Relaxed surfaces of Nd3Ag4Si4 (Immm)

Miller indices refer to the conventional cell with roughly a = 4.3 Å, b = 7.0 Å, c = 14.6 Å. A slab's termination, or an adsorbate's site, needn't be the most stable one. Unless it was free, the lattice is the bulk crystal's, which may come from another functional.

A (121) slab (12 Ag, 9 Nd and 12 Si atoms), relaxed in RPBE with the first 11 atoms held:
33
Lattice="8.4698 0 0 -3.1161 10.0658 0 0 0 22.5106" pbc="T T F"
Ag 6.322 2.096 10.498
Si 6.877 4.751 10.664
Si 2.733 6.073 10.832
Nd 2.209 9.186 10.906
Ag 0.198 6.748 11.095
Nd 1.16 3.287 11.255
Ag -0.995 9.891 11.416
Nd 5.465 7.454 11.605
Si 8.057 0.501 11.678
Si 3.912 1.823 11.847
Ag 4.467 4.478 12.012
Ag 2.095 9.028 7.868
Si 5.698 1.451 8.055
Si 1.549 2.92 8.245
Nd 0.978 5.878 8.249
Ag -0.956 3.344 8.3
Nd 8.419 0.04 8.634
Ag 6.299 6.66 8.658
Ag 3.179 1.038 8.881
Nd 4.28 4.074 8.853
Si 3.725 7.212 8.884
Si -0.413 8.522 9.091
Si -0.384 8.117 13.42
Ag -0.859 5.535 13.629
Si 3.948 9.428 13.627
Nd 6.51 2.5 13.657
Nd 2.371 6.533 13.877
Ag 1.374 9.98 13.852
Ag 3.275 3.229 14.21
Nd 1.342 0.696 14.262
Si 0.771 3.653 14.266
Si 5.091 5.123 14.456
Ag 5.578 7.612 14.642

A (121) slab (12 Ag, 9 Nd and 12 Si atoms), relaxed in RPBE with the first 17 atoms held:
33
Lattice="8.4698 0 0 -3.1161 10.0658 0 0 0 22.5106" pbc="T T F"
Ag 2.095 9.028 6.618
Si 5.698 1.451 6.805
Si 1.549 2.92 6.995
Nd 0.978 5.878 6.999
Ag -0.956 3.344 7.05
Nd 8.419 0.04 7.384
Ag 6.299 6.66 7.408
Ag 3.179 1.038 7.631
Nd 4.28 4.074 7.603
Si 3.725 7.212 7.634
Si -0.413 8.522 7.841
Ag 6.322 2.096 9.248
Si 6.877 4.751 9.414
Si 2.733 6.073 9.582
Nd 2.209 9.186 9.656
Ag 0.198 6.748 9.845
Nd 1.16 3.287 10.005
Ag -0.972 9.949 10.034
Nd 5.492 7.451 10.329
Si 8.065 0.497 10.459
Ag 4.511 4.43 10.644
Si 3.859 1.784 10.868
Si -0.352 8.134 12.122
Nd 6.532 2.499 12.421
Ag -0.833 5.544 12.366
Si 3.998 9.412 12.395
Nd 2.401 6.553 12.615
Ag 1.451 9.914 12.648
Nd 1.42 0.718 12.953
Ag 3.286 3.337 12.968
Si 0.778 3.673 13.02
Si 5.118 5.156 13.126
Ag 5.657 7.632 13.364

A (121) slab with H added as an adsorbate (12 Ag, 1 H, 9 Nd and 12 Si atoms), relaxed in RPBE with the first 17 atoms held:
34
Lattice="8.4698 0 0 -3.1161 10.0658 0 0 0 22.5106" pbc="T T F"
Ag 2.095 9.028 6.618
Si 5.698 1.451 6.805
Si 1.549 2.92 6.995
Nd 0.978 5.878 6.999
Ag -0.956 3.344 7.05
Nd 8.419 0.04 7.384
Ag 6.299 6.66 7.408
Ag 3.179 1.038 7.631
Nd 4.28 4.074 7.603
Si 3.725 7.212 7.634
Si -0.413 8.522 7.841
Ag 6.322 2.096 9.248
Si 6.877 4.751 9.414
Si 2.733 6.073 9.582
Nd 2.209 9.186 9.656
Ag 0.198 6.748 9.845
Nd 1.16 3.287 10.005
Ag -0.957 9.958 10.038
Nd 5.507 7.449 10.331
Si 8.076 0.499 10.452
Ag 4.481 4.435 10.643
Si 3.878 1.795 10.871
Si -0.331 8.155 12.127
Nd 6.539 2.53 12.378
Ag -0.801 5.594 12.447
Si 4.002 9.436 12.4
Nd 2.462 6.622 12.612
Ag 1.458 9.949 12.663
Nd 1.438 0.728 12.93
Ag 3.335 3.332 13.012
Si 0.829 3.733 13.007
Si 5.142 5.18 13.103
Ag 5.667 7.668 13.368
H 0.124 2.729 14.03

A (121) slab with H added as an adsorbate (12 Ag, 1 H, 9 Nd and 12 Si atoms), relaxed in RPBE with the first 17 atoms held:
34
Lattice="8.4698 0 0 -3.1161 10.0658 0 0 0 22.5106" pbc="T T F"
Ag 2.095 9.028 6.618
Si 5.698 1.451 6.805
Si 1.549 2.92 6.995
Nd 0.978 5.878 6.999
Ag -0.956 3.344 7.05
Nd 8.419 0.04 7.384
Ag 6.299 6.66 7.408
Ag 3.179 1.038 7.631
Nd 4.28 4.074 7.603
Si 3.725 7.212 7.634
Si -0.413 8.522 7.841
Ag 6.322 2.096 9.248
Si 6.877 4.751 9.414
Si 2.733 6.073 9.582
Nd 2.209 9.186 9.656
Ag 0.198 6.748 9.845
Nd 1.16 3.287 10.005
Ag -0.98 9.94 10.04
Nd 5.501 7.474 10.302
Si 8.045 0.49 10.461
Ag 4.588 4.424 10.699
Si 3.842 1.722 10.898
Si -0.414 8.082 12.149
Ag -0.897 5.472 12.178
Si 3.975 9.363 12.384
Nd 6.472 2.419 12.459
Nd 2.328 6.527 12.6
Ag 1.422 9.815 12.662
Ag 3.145 3.331 12.853
Nd 1.376 0.661 12.951
Si 0.668 3.624 13.029
Si 5.009 5.105 13.284
Ag 5.612 7.56 13.368
H 5.785 4.141 14.218
